Relaxed point defects in Th (Fm-3m)

Each is one defect in a periodic cell, named by the atoms that it adds and removes. Nearby atoms may have rearranged, and its site needn't be the most stable one. Unless it was free, the lattice is the bulk crystal's, which may come from another functional.

One Th vacancy (Th47), relaxed in r2SCAN:
47
Lattice="-5.0402 10.0804 5.0402 10.0804 -5.0402 5.0402 22.6808 -15.1206 -12.6005" pbc="T T T"
Th 25.162 -15.122 -10.114
Th 22.681 -12.644 -10.114
Th 30.276 -17.682 -7.563
Th 20.161 -12.607 -7.567
Th 17.643 -10.054 -7.561
Th 15.177 -7.515 -7.56
Th 17.643 -7.519 -5.077
Th 15.157 -5.047 -5.078
Th 25.201 -15.116 -5.036
Th 22.689 -12.604 -5.029
Th 20.156 -10.076 -5.034
Th 12.616 -7.566 -5.049
Th 12.609 -2.529 -5.041
Th 17.629 -10.081 -2.52
Th 22.716 -10.084 -2.519
Th 15.123 -7.552 -2.524
Th 20.157 -7.565 -2.527
Th 12.597 -5.042 -2.533
Th 17.639 -5.04 -2.546
Th 10.083 -2.531 -2.526
Th 7.572 0.011 -2.509
Th 20.149 -10.092 -0.011
Th 17.638 -7.55 0.006
Th 10.082 -5.041 0.026
Th 15.124 -5.039 0.012
Th 7.564 -2.515 0.007
Th 12.598 -2.528 0.004
Th 5.005 0.004 -0.001
Th 10.092 0.001 0
Th 15.113 -7.552 2.521
Th 5.04 -2.52 2.52
Th 15.105 -2.515 2.529
Th 7.565 -0.005 2.514
Th 5.032 2.523 2.509
Th -2.52 5.04 2.52
Th 2.52 5.036 2.516
Th 12.564 -5.034 2.558
Th 10.078 -2.561 2.557
Th 12.544 -2.565 5.04
Th 5.044 -0.003 5.039
Th 10.078 -0.027 5.041
Th 2.52 2.52 5.04
Th 7.56 2.527 5.047
Th -0.003 5.044 5.041
Th -2.555 7.602 5.043
Th 5.04 2.564 7.594
Th 2.559 5.042 7.594
